Relaxed point defects in Al5PSi18C20N4 (Pm)

Each is one defect in a periodic cell, named by the atoms that it adds and removes. Nearby atoms may have rearranged, and its site needn't be the most stable one. Unless it was free, the lattice is the bulk crystal's, which may come from another functional.

One interstitial N atom (Al20C80N17P4Si72, charge +1, atomic moments summing to 1.2 μB), loosely relaxed in r2SCAN:
193
Lattice="10.667 -6.17 -0.0006 10.667 6.17 -0.0006 -0.0088 0 15.1339" pbc="T T T"
C 5.332 -3.077 1.812
C 10.667 -3.08 1.815
C 16.005 -3.07 1.797
C 10.667 3.089 1.816
C 10.659 -6.164 1.948
C 8.002 -4.623 1.882
C 2.669 -1.535 1.874
C 8.006 -1.535 1.886
C 13.34 -1.535 1.884
C 18.672 -1.535 1.882
C 2.671 1.545 1.872
C 8.006 1.544 1.885
C 13.339 1.545 1.885
C 5.342 0.007 1.959
C 10.676 0.005 1.97
C 16.01 0.009 1.964
Si 4.46 1.545 2.446
Si 9.776 -4.642 2.48
Si 7.126 -3.079 2.469
Si 12.461 -3.081 2.467
Si 4.449 -1.518 2.467
Si 9.783 -1.517 2.488
Si 15.117 -1.512 2.48
Si 1.75 0.003 2.46
Si 7.106 0.004 2.498
Si 12.439 0.004 2.501
Si 17.772 0.005 2.498
Si 9.783 1.526 2.488
Si 15.116 1.528 2.484
Si 7.129 3.091 2.467
Si 12.461 3.089 2.468
Si 9.779 4.652 2.482
N 7.094 -3.081 4.245
N 12.437 -3.084 4.25
N 1.759 -0.002 4.236
N 4.47 1.6 4.221
N 7.102 3.091 4.246
N 12.436 3.089 4.248
N 9.772 -4.605 4.26
N 9.78 -1.559 4.269
N 4.439 -1.544 4.263
N 15.119 -1.548 4.26
N 7.129 0.003 4.283
N 12.467 0.004 4.284
N 17.799 0.003 4.28
N 9.781 1.564 4.269
N 15.118 1.571 4.264
N 9.781 4.613 4.264
Al 3.543 0.057 4.791
Al 11.546 -4.619 4.975
Al 8.879 -3.081 4.983
Al 14.22 -3.064 4.978
Al 6.23 -1.538 4.982
Al 11.559 -1.536 4.986
Al 16.895 -1.536 4.98
Al 8.904 0.002 4.984
Al 14.24 0.009 4.979
Al 19.569 0.003 4.98
Al 6.232 1.547 4.97
Al 11.561 1.543 4.983
Al 16.896 1.542 4.98
Al 8.884 3.09 4.979
Al 14.216 3.086 4.983
Al 11.558 4.628 4.97
N 3.184 0.663 6.511
C 11.466 -4.553 6.945
C 8.878 -3.079 6.944
C 14.216 -2.963 6.949
C 6.287 -1.598 6.946
C 16.897 -1.551 6.943
C 8.892 0.007 6.947
C 14.238 0.017 6.94
C 19.577 -0.002 6.942
C 6.207 1.533 6.943
C 16.909 1.525 6.943
C 11.563 1.555 6.947
C 14.246 3.009 6.948
C 8.89 3.091 6.942
C 11.587 4.641 6.942
C 11.549 -1.516 6.952
C 3.806 -0.403 7.006
Si 10.677 -6.151 7.562
Si 8.014 -4.633 7.553
Si 13.17 -4.333 7.577
Si 15.994 -3.074 7.564
Si 10.616 -3.034 7.562
Si 8.035 -1.553 7.56
Si 13.326 -1.465 7.563
Si 5.528 -0.069 7.62
Si 10.664 0.021 7.555
Si 16.011 -0.006 7.552
Si 13.337 1.511 7.56
Si 8.008 1.55 7.552
Si 16.028 3.05 7.564
Si 10.665 3.09 7.552
Si 13.31 4.437 7.618
Si 8.007 4.634 7.55
C 13.335 -4.618 9.425
C 8.01 -4.628 9.465
C 5.342 -3.089 9.474
C 10.665 -3.069 9.472
C 8.011 -1.536 9.469
C 13.332 -1.523 9.47
C 0.012 0.004 9.465
C 5.367 -0.005 9.486
C 10.671 0.012 9.463
C 16.007 0 9.461
C 8.005 1.545 9.463
C 13.337 1.537 9.468
C 5.336 3.086 9.471
C 10.67 3.091 9.465
C 8.006 4.635 9.462
C 13.336 4.61 9.485
Si 3.573 0 10.048
Si 11.548 -4.62 10.075
Si 8.886 -3.082 10.076
Si 14.225 -3.066 10.069
Si 6.243 -1.555 10.095
Si 11.555 -1.525 10.082
Si 16.898 -1.535 10.073
Si 8.902 0.007 10.082
Si 14.238 0.005 10.086
Si 19.568 0.003 10.077
Si 11.559 1.546 10.079
Si 16.901 1.535 10.078
Si 6.238 1.553 10.088
Si 8.887 3.092 10.066
Si 14.232 3.067 10.087
Si 11.55 4.63 10.086
C 11.562 -4.623 11.973
C 8.879 -3.081 11.968
C 14.21 -3.079 11.959
C 6.231 -1.539 11.987
C 11.558 -1.53 11.982
C 16.896 -1.535 11.976
C 3.574 0.009 11.96
C 8.91 0.006 11.988
C 14.245 0.005 11.989
C 19.579 0.004 11.983
C 6.23 1.545 11.983
C 11.56 1.545 11.981
C 16.897 1.541 11.981
C 8.88 3.089 11.962
C 14.215 3.085 11.972
C 11.56 4.634 11.981
Si 9.781 -4.606 12.587
Si 7.103 -3.085 12.585
Si 12.431 -3.075 12.575
Si 4.449 -1.553 12.581
Si 9.781 -1.553 12.591
Si 15.118 -1.552 12.586
Si 1.8 0.006 12.591
Si 7.137 0.005 12.603
Si 12.468 0.007 12.602
Si 17.804 0.002 12.6
Si 4.449 1.566 12.58
Si 9.782 1.565 12.59
Si 15.12 1.56 12.594
Si 7.103 3.092 12.579
Si 12.433 3.088 12.58
Si 9.781 4.615 12.589
C 9.771 -4.51 14.486
C 7.028 -3.08 14.516
C 12.36 -3.078 14.509
C 4.436 -1.646 14.483
C 9.77 -1.647 14.492
C 15.103 -1.646 14.484
C 1.887 0.006 14.455
C 7.222 0.004 14.465
C 12.553 0.006 14.466
C 17.889 0.004 14.464
C 4.437 1.659 14.481
C 9.771 1.657 14.491
C 15.105 1.658 14.491
C 7.031 3.09 14.511
C 12.362 3.088 14.513
C 9.77 4.519 14.488
Si 8.001 -4.622 15.111
Si 13.333 -4.619 15.1
P 10.633 -3.079 15.085
P 15.97 -3.075 15.074
Si 2.666 -1.538 15.103
Si 8.002 -1.538 15.114
Si 13.334 -1.537 15.111
Al 0.022 0.005 15.106
Al 5.361 0.006 15.111
Al 10.694 0.005 15.122
Al 16.029 0.006 15.117
Si 8.002 1.547 15.113
Si 13.335 1.547 15.113
P 10.633 3.089 15.085
P 15.967 3.091 15.082
Si 8.002 4.632 15.111

One interstitial N atom (Al20C80N17P4Si72, charge +3), loosely relaxed in r2SCAN:
193
Lattice="10.667 -6.17 -0.0006 10.667 6.17 -0.0006 -0.0088 0 15.1339" pbc="T T T"
P 10.669 -3.056 0.007
Si 2.691 -1.545 0
Si 8.017 -1.535 -0.002
Si 13.351 -1.536 0.001
Al 0.069 -0.001 0.033
Al 5.377 0 0.001
Al 10.711 0.001 0.007
Al 16.03 0 0.01
Si 2.691 1.545 0
Si 8.017 1.537 -0.001
Si 13.351 1.538 0
P 10.668 3.056 0.008
C 5.342 -3.085 1.823
C 10.681 -3.076 1.845
C 5.341 3.086 1.823
C 10.682 3.076 1.847
C 8.016 -4.633 1.884
C 2.681 -1.541 1.899
C 8.015 -1.539 1.896
C 13.35 -1.536 1.898
C 2.681 1.542 1.899
C 8.015 1.541 1.897
C 13.35 1.538 1.897
C 8.015 4.634 1.884
C 0.021 0 1.994
C 5.35 0.001 1.978
C 10.685 0 1.981
C 16.024 0.001 1.977
Si 9.792 -4.647 2.503
Si 7.134 -3.083 2.478
Si 12.477 -3.082 2.492
Si 4.459 -1.52 2.501
Si 9.789 -1.514 2.508
Si 15.125 -1.523 2.499
Si 1.787 0 2.52
Si 7.111 0 2.515
Si 12.447 0.001 2.518
Si 17.784 0 2.511
Si 4.458 1.521 2.501
Si 9.789 1.515 2.509
Si 15.124 1.524 2.499
Si 7.134 3.084 2.478
Si 12.477 3.082 2.493
Si 9.792 4.648 2.503
N 9.785 -4.608 4.282
N 7.108 -3.086 4.254
N 12.442 -3.081 4.262
N 4.455 -1.562 4.278
N 9.786 -1.556 4.283
N 15.12 -1.559 4.275
N 1.808 0 4.297
N 7.138 0 4.293
N 12.47 0.001 4.294
N 17.808 0 4.294
N 4.455 1.563 4.278
N 9.786 1.557 4.283
N 15.119 1.56 4.275
N 7.108 3.087 4.254
N 12.443 3.082 4.262
N 9.785 4.609 4.282
Al 11.573 -4.625 4.982
Al 8.89 -3.077 4.98
Al 14.223 -3.085 4.993
Al 6.232 -1.539 4.989
Al 11.567 -1.538 4.993
Al 16.893 -1.544 4.974
Al 3.581 0 4.992
Al 8.906 0 4.998
Al 14.239 0 4.989
Al 19.58 0 4.983
Al 6.232 1.539 4.989
Al 11.567 1.539 4.993
Al 16.893 1.544 4.974
Al 8.89 3.078 4.981
Al 14.223 3.086 4.993
Al 11.573 4.626 4.983
C 11.565 -4.621 6.946
C 8.895 -3.072 6.949
C 16.88 -1.546 6.947
C 16.879 1.548 6.946
C 8.894 3.076 6.95
C 11.564 4.623 6.946
C 14.221 -3.084 6.953
C 6.23 -1.542 6.953
C 11.562 -1.541 6.954
C 3.568 0.001 6.954
C 8.9 0.001 6.96
C 14.229 0.001 6.95
C 19.562 0.001 6.976
C 6.231 1.544 6.953
C 11.561 1.543 6.955
C 14.221 3.086 6.954
Si 7.986 -4.594 7.479
Si 0.044 0.001 7.518
Si 15.995 0.001 7.546
Si 7.987 4.597 7.479
Si 5.327 -3.07 7.553
Si 10.68 -3.079 7.551
Si 2.678 -1.538 7.554
Si 8.003 -1.53 7.561
Si 13.339 -1.54 7.556
Si 5.343 0.001 7.557
Si 10.676 0.001 7.56
Si 2.679 1.54 7.553
Si 8.003 1.533 7.561
Si 13.338 1.542 7.557
Si 5.327 3.072 7.553
Si 10.679 3.081 7.551
C 7.96 -4.577 9.434
C 7.962 4.582 9.44
C 5.321 -3.07 9.466
C 10.668 -3.085 9.472
C 2.664 -1.532 9.47
C 8.006 -1.538 9.479
C 13.335 -1.541 9.471
C 0.003 0.001 9.456
C 5.343 0 9.469
C 10.674 0 9.472
C 15.998 0.001 9.466
C 2.664 1.533 9.469
C 8.006 1.539 9.48
C 13.335 1.542 9.472
C 5.321 3.071 9.465
C 10.669 3.086 9.473
Si 19.518 0.004 9.625
Si 16.843 -1.558 10.05
Si 11.563 -4.618 10.067
Si 8.9 -3.067 10.066
Si 14.208 -3.091 10.065
Si 6.225 -1.536 10.081
Si 11.562 -1.536 10.076
Si 3.57 0 10.08
Si 8.906 0 10.083
Si 14.217 0.001 10.076
Si 6.225 1.536 10.08
Si 11.561 1.536 10.076
Si 16.843 1.561 10.051
Si 8.901 3.069 10.067
Si 14.208 3.092 10.066
Si 11.562 4.619 10.068
C 19.068 0.006 11.537
C 11.614 -4.623 11.982
C 8.888 -3.125 11.978
C 14.215 -3.097 11.965
C 16.841 -1.581 11.964
C 6.239 -1.542 11.986
C 11.562 -1.542 11.987
C 3.598 0 11.991
C 8.909 -0.001 11.995
C 14.234 0.001 11.992
C 6.239 1.542 11.986
C 11.561 1.542 11.987
C 16.838 1.582 11.966
C 8.889 3.122 11.979
C 14.213 3.097 11.966
C 11.613 4.622 11.983
N 20.052 -0.005 12.325
Si 7.097 -3.077 12.603
Si 12.464 -3.059 12.597
Si 4.462 -1.557 12.601
Si 15.064 -1.574 12.604
Si 9.794 -1.544 12.61
Si 1.846 -0.001 12.623
Si 7.136 0 12.614
Si 12.459 0.001 12.614
Si 17.483 0.002 12.636
Si 9.794 1.544 12.61
Si 4.462 1.557 12.601
Si 15.064 1.576 12.604
Si 7.097 3.077 12.602
Si 12.465 3.06 12.597
Si 9.953 -4.447 12.717
Si 9.952 4.445 12.717
C 17.905 0 14.42
C 9.804 -4.5 14.548
C 7.037 -3.085 14.522
C 12.374 -3.08 14.531
C 4.446 -1.654 14.498
C 9.779 -1.652 14.506
C 15.11 -1.652 14.496
C 1.9 0 14.478
C 7.227 0.001 14.474
C 12.561 0 14.475
C 4.446 1.654 14.498
C 9.78 1.652 14.506
C 15.111 1.653 14.496
C 7.036 3.085 14.521
C 12.374 3.08 14.532
C 9.803 4.497 14.548
Si 8.007 -4.616 15.118
P 15.971 -3.087 15.101
P 15.972 3.088 15.101
Si 8.006 4.615 15.118

One interstitial N atom (Al20C80N17P4Si72, charge -1), loosely relaxed in r2SCAN:
193
Lattice="10.667 -6.17 -0.0006 10.667 6.17 -0.0006 -0.0088 0 15.1339" pbc="T T T"
P 10.489 -3.04 0.081
Si 13.31 -1.49 0.095
C 16.003 -3.079 1.828
C 10.665 3.095 1.818
C 15.993 3.087 1.814
C 10.563 -3.061 1.919
C 2.67 -1.538 1.882
C 7.985 -1.525 1.89
C 18.675 -1.531 1.883
C 2.718 1.507 1.879
C 8.005 1.545 1.886
C 18.661 1.542 1.884
C 13.334 1.553 1.887
C 10.677 -6.147 1.978
C 13.379 -1.47 1.977
C 5.348 -0.004 1.974
C 10.674 0 1.988
C 16.015 0.009 1.972
Si 12.459 -3.084 2.35
Si 9.758 -4.641 2.524
Si 7.119 -3.08 2.47
Si 4.446 -1.519 2.485
Si 9.749 -1.503 2.536
Si 15.13 -1.505 2.521
Si 1.788 0.014 2.496
Si 7.099 0.007 2.506
Si 12.443 0.019 2.536
Si 17.771 0.007 2.499
Si 4.454 1.517 2.495
Si 9.782 1.528 2.49
Si 15.112 1.525 2.486
Si 7.128 3.092 2.471
Si 12.46 3.094 2.47
Si 9.786 4.663 2.486
N 7.096 -3.082 4.248
N 12.431 -3.085 4.203
N 7.108 3.092 4.249
N 12.432 3.091 4.247
N 9.764 -4.615 4.295
N 4.446 -1.561 4.265
N 15.133 -1.556 4.294
N 9.761 -1.538 4.305
N 1.798 0.003 4.281
N 7.132 0.007 4.287
N 12.457 0.02 4.311
N 17.799 0.004 4.281
N 4.458 1.565 4.275
N 9.778 1.571 4.273
N 15.112 1.564 4.267
N 9.781 4.615 4.267
Al 11.566 -4.614 4.961
Al 8.877 -3.08 4.996
Al 14.203 -3.083 4.963
Al 11.565 -1.551 4.967
Al 6.225 -1.536 4.982
Al 16.903 -1.537 4.987
Al 3.572 0.005 4.975
Al 8.899 0.015 5.002
Al 14.237 0.002 4.989
Al 19.566 -0.001 4.991
Al 6.23 1.548 4.981
Al 16.892 1.542 4.982
Al 11.556 1.552 4.994
Al 8.886 3.093 4.988
Al 14.216 3.087 4.985
Al 11.563 4.636 4.977
C 11.564 -4.63 6.925
C 14.232 -3.087 6.928
C 6.233 -1.546 6.942
C 11.567 -1.548 6.93
C 16.908 -1.539 6.937
C 3.575 -0.008 6.931
C 14.24 0.002 6.943
C 19.565 -0.004 6.942
C 6.242 1.538 6.933
C 11.566 1.544 6.949
C 16.899 1.542 6.943
C 8.897 3.085 6.948
C 14.229 3.081 6.945
C 11.568 4.619 6.934
C 8.889 -3.086 6.95
C 8.904 0.001 6.953
Si 10.674 -3.087 7.535
Si 2.677 -1.543 7.545
Si 13.344 -1.542 7.533
Si 5.348 -0.001 7.543
Si 10.682 -0.004 7.545
Si 16.014 -0.004 7.549
Si 2.678 1.533 7.524
Si 5.356 3.083 7.522
Si 10.676 6.161 7.529
Si 8.009 -4.633 7.552
Si 5.342 -3.087 7.551
Si 8.009 -1.541 7.554
Si 8.015 1.539 7.554
Si 13.344 1.537 7.553
Si 10.676 3.082 7.553
Si 8.012 4.628 7.555
C 10.671 -3.093 9.443
C 13.348 -1.546 9.44
C 2.678 1.528 9.425
C 5.375 3.08 9.413
C 10.671 6.148 9.425
C 8.009 -4.636 9.464
C 5.342 -3.089 9.466
C 2.677 -1.544 9.458
C 8.01 -1.542 9.464
C 5.349 -0.002 9.453
C 10.684 -0.008 9.453
C 16.014 -0.006 9.459
C 8.021 1.533 9.462
C 13.345 1.533 9.464
C 10.678 3.077 9.465
C 8.013 4.627 9.466
Si 11.554 -4.657 10.01
Si 14.271 -3.098 9.98
Si 11.566 -1.548 10.049
Si 8.893 -3.089 10.061
Si 6.232 -1.542 10.071
Si 16.902 -1.548 10.065
Si 3.574 -0.001 10.064
Si 8.913 -0.006 10.076
Si 14.24 -0.011 10.071
Si 19.576 -0.005 10.072
Si 6.244 1.539 10.058
Si 11.567 1.532 10.073
Si 16.898 1.536 10.072
Si 8.897 3.081 10.068
Si 14.226 3.081 10.064
Si 11.565 4.623 10.063
C 14.293 -3.106 11.819
C 11.543 -4.667 11.88
C 8.88 -3.087 11.959
C 11.571 -1.566 11.964
C 6.23 -1.54 11.978
C 16.894 -1.545 11.977
C 3.582 0.001 11.977
C 8.924 -0.01 11.986
C 14.244 -0.014 11.982
C 19.582 0.002 11.986
C 6.252 1.536 11.96
C 11.567 1.524 11.979
C 16.894 1.535 11.978
C 8.89 3.083 11.967
C 14.216 3.08 11.964
C 11.565 4.624 11.969
Si 12.509 -3.143 12.332
Si 9.796 -4.6 12.579
Si 7.099 -3.087 12.578
Si 4.449 -1.558 12.587
Si 9.789 -1.577 12.598
Si 15.102 -1.587 12.581
Si 1.8 0.004 12.584
Si 7.143 0.001 12.596
Si 12.474 -0.024 12.605
Si 17.801 -0.007 12.596
Si 15.113 1.548 12.588
Si 4.475 1.56 12.569
Si 9.79 1.553 12.591
Si 7.108 3.084 12.576
Si 12.434 3.078 12.574
Si 9.79 4.614 12.588
N 12.858 -3.392 13.933
C 9.748 -4.498 14.495
C 7.009 -3.082 14.519
C 4.43 -1.654 14.491
C 15.065 -1.666 14.508
C 9.693 -1.63 14.5
C 1.878 -0.002 14.457
C 7.208 0.016 14.459
C 12.543 0.013 14.467
C 17.871 -0.003 14.461
C 4.514 1.621 14.488
C 15.094 1.646 14.491
C 9.769 1.656 14.496
C 7.034 3.099 14.514
C 12.356 3.089 14.512
C 9.776 4.534 14.493
Al 10.701 -6.134 15.127
P 15.966 -3.093 15.089
C 12.174 -2.941 15.1
Si 2.656 -1.536 15.109
Si 7.958 -1.518 15.113
Al 5.373 -0.007 15.125
Al 10.682 -0.013 15.132
Al 16.013 -0.016 15.12
Si 2.71 1.542 15.055
Si 13.322 1.549 15.111
Si 18.648 1.538 15.107
Si 7.994 1.551 15.11
P 10.63 3.093 15.086
P 15.953 3.081 15.083
Si 8.002 4.635 15.109

One interstitial N atom (Al20C80N17P4Si72, charge -3), loosely relaxed in r2SCAN:
193
Lattice="10.667 -6.17 -0.0006 10.667 6.17 -0.0006 -0.0088 0 15.1339" pbc="T T T"
Al 5.354 0.023 0.022
Al 16.021 -0.022 0.022
C 5.47 3.087 1.675
C 10.675 -3.084 1.827
C 13.256 -1.413 1.787
C 2.589 1.411 1.785
C 10.66 3.085 1.811
C 15.99 3.085 1.815
C 7.996 -1.536 1.884
C 8.011 1.537 1.876
C 18.664 1.536 1.883
C 13.327 1.557 1.881
C 8.011 4.635 1.876
C 13.328 4.615 1.88
C 5.318 0.031 1.994
C 10.648 0.016 1.967
C 15.986 -0.031 1.992
C 10.646 6.155 1.966
Si 7.124 3.086 2.438
Si 9.789 -4.635 2.481
Si 7.12 -3.085 2.464
Si 4.443 -1.501 2.488
Si 9.789 -1.533 2.482
Si 1.748 -0.016 2.481
Si 7.079 0.008 2.5
Si 12.417 0.017 2.481
Si 17.745 -0.007 2.499
Si 9.766 1.522 2.483
Si 15.11 1.499 2.488
Si 12.458 3.086 2.464
Si 9.766 4.648 2.483
Si 12.642 -3.085 2.561
Si 15.035 -1.644 2.574
Si 4.37 1.643 2.572
N 14.28 -3.087 3.132
N 7.091 -3.085 4.243
N 7.09 3.085 4.237
N 12.417 3.086 4.246
N 9.746 -4.629 4.264
N 4.43 -1.597 4.267
N 9.746 -1.54 4.264
N 1.78 -0.015 4.282
N 7.158 -0.013 4.282
N 12.446 0.016 4.282
N 17.825 0.013 4.281
N 9.77 1.57 4.267
N 15.096 1.597 4.267
N 9.77 4.601 4.267
N 12.235 -3.085 4.36
N 15.205 -1.358 4.418
N 4.539 1.356 4.42
Al 14.237 -3.087 4.919
Al 11.523 -4.634 4.992
Al 8.884 -3.085 4.967
Al 6.211 -1.532 4.963
Al 11.524 -1.537 4.992
Al 16.91 -1.51 5.004
Al 3.564 -0.046 5.014
Al 8.9 0.001 4.975
Al 14.23 0.045 5.012
Al 19.567 -0.001 4.975
Al 6.243 1.51 5.005
Al 11.548 1.542 4.975
Al 16.878 1.532 4.962
Al 8.861 3.085 4.975
Al 14.201 3.085 4.979
Al 11.548 4.629 4.975
C 8.885 -3.085 6.939
C 14.22 -3.086 6.939
C 6.221 -1.543 6.937
C 8.896 0.002 6.945
C 19.563 -0.002 6.944
C 11.553 1.546 6.944
C 16.888 1.543 6.936
C 8.885 3.085 6.945
C 14.212 3.085 6.95
C 11.553 4.623 6.944
C 11.548 -4.64 6.961
C 11.549 -1.53 6.961
C 16.907 -1.543 6.97
C 3.546 -0.018 6.977
C 14.213 0.017 6.975
C 6.24 1.544 6.972
Si 8 -4.63 7.541
Si 5.329 -3.085 7.542
Si 10.669 -3.085 7.542
Si 8 -1.54 7.542
Si 13.334 -1.545 7.541
Si 5.332 0.002 7.546
Si 15.999 -0.002 7.544
Si 2.667 1.543 7.542
Si 5.329 3.085 7.542
Si 10.664 3.085 7.542
Si 0.002 -0.002 7.555
Si 10.669 0.002 7.554
Si 8.004 1.541 7.557
Si 13.328 1.544 7.561
Si 8.004 4.629 7.556
Si 13.328 4.625 7.562
C 8 -4.632 9.461
C 5.331 -3.086 9.465
C 10.663 -3.085 9.462
C 2.664 -1.545 9.472
C 8 -1.539 9.462
C 13.333 -1.54 9.461
C 0.001 -0.004 9.464
C 5.338 -0.003 9.459
C 10.668 0.003 9.463
C 16.005 0.002 9.457
C 2.666 1.538 9.462
C 8.006 1.538 9.467
C 13.33 1.543 9.47
C 5.333 3.085 9.464
C 10.666 3.084 9.453
C 8.006 4.631 9.466
Si 11.557 -4.629 10.066
Si 8.885 -3.085 10.064
Si 14.217 -3.085 10.06
Si 6.222 -1.54 10.071
Si 11.557 -1.541 10.066
Si 16.891 -1.541 10.065
Si 3.564 0 10.069
Si 8.899 0.001 10.077
Si 14.231 -0.001 10.068
Si 19.565 -0.001 10.076
Si 6.223 1.541 10.066
Si 11.553 1.544 10.066
Si 16.889 1.538 10.071
Si 8.89 3.085 10.058
Si 14.214 3.084 10.07
Si 11.553 4.625 10.066
C 8.887 3.084 11.944
C 11.555 -4.631 11.967
C 8.875 -3.085 11.963
C 14.208 -3.085 11.951
C 6.224 -1.54 11.977
C 11.555 -1.539 11.967
C 16.893 -1.538 11.963
C 3.576 -0.001 11.971
C 8.904 -0.002 11.984
C 14.242 0.001 11.971
C 19.572 0.001 11.983
C 6.226 1.538 11.964
C 11.554 1.545 11.96
C 16.89 1.54 11.977
C 14.212 3.085 11.967
C 11.554 4.624 11.96
Si 9.782 -4.611 12.594
Si 7.096 -3.085 12.584
Si 12.43 -3.085 12.582
Si 4.445 -1.554 12.595
Si 9.783 -1.559 12.594
Si 15.113 -1.561 12.586
Si 1.796 -0.008 12.578
Si 7.127 0.003 12.604
Si 12.463 0.008 12.578
Si 17.794 -0.003 12.602
Si 4.446 1.561 12.587
Si 9.781 1.56 12.583
Si 15.111 1.554 12.594
Si 7.11 3.085 12.555
Si 12.428 3.085 12.574
Si 9.781 4.609 12.582
C 1.874 -0.021 14.417
C 12.542 0.021 14.417
C 9.769 -4.515 14.489
C 7.025 -3.085 14.512
C 12.361 -3.086 14.497
C 9.769 -1.654 14.489
C 15.101 -1.656 14.463
C 4.436 -1.649 14.492
C 7.211 -0.001 14.464
C 17.877 0.001 14.462
C 15.102 1.649 14.491
C 4.436 1.656 14.463
C 9.773 1.651 14.479
C 7.059 3.085 14.45
C 12.358 3.085 14.503
C 9.773 4.518 14.479
Si 7.999 -4.631 15.121
P 10.642 -3.085 15.119
Si 2.66 -1.539 15.11
Si 7.999 -1.54 15.122
Si 13.321 -1.52 15.102
Al 0.031 0.002 15.123
Al 10.698 -0.002 15.124
Si 2.654 1.519 15.101
Si 7.999 1.545 15.105
Si 13.326 1.539 15.11
P 5.335 3.086 15.062
P 10.63 3.084 15.082
P 15.961 3.085 15.096
Si 8 4.625 15.104
